Relaxed structures: Al0.4375Ga0.5625N/Al0.5625Ga0.4375N on GaN(0001)

Each layer is strained to the substrate's lattice, and an alloy is one quasirandom cell.

A superlattice of the two layers (Al26Ga22N48), relaxed in r2SCAN:
96
Lattice="6.364 0 0 -3.182 5.5114 0 0 0 30.3044" pbc="T T T"
N 3.142 1.856 0.618
N 1.592 4.549 0.622
N -1.593 4.594 0.634
N 0.036 1.853 0.686
Al 1.601 0.913 1.23
Ga 4.761 0.913 1.231
Al -0.001 3.682 1.217
Al 3.182 3.67 1.212
N 1.633 0.934 3.131
N 3.183 3.631 3.117
N 0.001 3.681 3.109
N 4.734 0.934 3.19
Ga 0.008 1.84 3.746
Al 3.175 1.844 3.763
Ga -1.594 4.59 3.753
Ga 1.596 4.582 3.766
N 0.004 1.841 5.7
N 3.176 1.88 5.676
N -1.626 4.574 5.716
N 1.623 4.569 5.733
Ga 1.594 0.918 6.325
Ga 4.768 0.924 6.312
Ga -0.006 3.675 6.335
Al 3.186 3.671 6.315
N 3.222 3.694 8.216
N 1.558 0.897 8.294
N 4.808 0.942 8.277
N -0.037 3.655 8.304
Al 0.005 1.838 8.874
Ga 3.181 1.846 8.866
Al -1.596 4.592 8.871
Ga 1.6 4.589 8.864
N 0.037 1.855 10.776
N 3.148 1.862 10.821
N -1.596 4.593 10.785
N 1.598 4.554 10.825
Al 1.59 0.916 11.375
Ga 4.777 0.924 11.394
Al -0.006 3.673 11.363
Al 3.19 3.676 11.39
N 1.625 0.935 13.28
N 3.188 3.637 13.287
N -0.005 3.675 13.258
N 4.741 0.94 13.354
Ga 0.011 1.843 13.921
Al 3.172 1.844 13.911
Ga -1.591 4.593 13.916
Ga 1.592 4.581 13.915
N 3.14 1.864 15.817
N 0.037 1.861 15.883
N 1.59 4.548 15.878
N -1.593 4.592 15.891
Al 1.598 0.919 16.438
Ga 4.762 0.923 16.436
Al 3.183 3.669 16.448
Al -0.003 3.679 16.455
N 1.631 0.899 18.332
N 4.736 0.903 18.393
N -0.002 3.715 18.351
N 3.184 3.671 18.36
Ga 0.009 1.836 18.945
Al 3.174 1.838 18.945
Al -1.592 4.599 18.934
Al 1.592 4.589 18.935
N 3.143 1.816 20.844
N -1.592 4.638 20.841
N 1.591 4.594 20.83
N 0.036 1.815 20.9
Al 1.596 0.918 21.48
Ga 4.766 0.92 21.482
Ga -0.004 3.679 21.471
Ga 3.184 3.672 21.461
N 1.594 0.956 23.393
N -0.003 3.637 23.428
N 3.185 3.634 23.419
N 4.771 0.958 23.457
Al 0.008 1.833 24.015
Al 3.174 1.835 24.016
Ga -1.593 4.598 24.025
Ga 1.593 4.589 24.026
N 0.039 1.855 25.924
N 3.143 1.859 25.919
N 1.593 4.549 25.982
N -1.594 4.592 25.992
Al 1.594 0.92 26.529
Ga 4.771 0.923 26.53
Al -0.002 3.67 26.536
Al 3.184 3.667 26.543
N 1.628 0.897 28.425
N -0.002 3.711 28.433
N 3.185 3.67 28.449
N 4.738 0.9 28.488
Ga 0.009 1.837 29.042
Al 3.174 1.84 29.031
Al -1.592 4.592 29.027
Al 1.592 4.582 29.027
